Relaxed surfaces of AlAsZnS (Pmn21)

Miller indices refer to the conventional cell with roughly a = 3.9 Å, b = 7.8 Å, c = 5.5 Å. A slab's termination, or an adsorbate's site, needn't be the most stable one. Unless it was free, the lattice is the bulk crystal's, which may come from another functional.

A (010) slab (4 Al, 4 As, 4 S and 4 Zn atoms), relaxed in r2SCAN:
16
Lattice="3.9337 0 0 0 5.5268 0 0 0 27.6579" pbc="T T F"
S 0 1.281 6.911
Zn 1.967 2.387 7.434
Al 0 0.095 8.861
As 1.967 4.225 8.934
As 0 1.437 10.92
Al 1.967 2.854 10.961
Zn 0 5.481 12.822
S 1.967 4.105 12.901
S 0 1.342 14.756
Zn 1.967 2.718 14.836
Al 0 0.091 16.697
As 1.967 4.2 16.738
As 0 1.461 18.724
Al 1.967 2.858 18.797
Zn 0 5.15 20.224
S 1.967 4.045 20.747
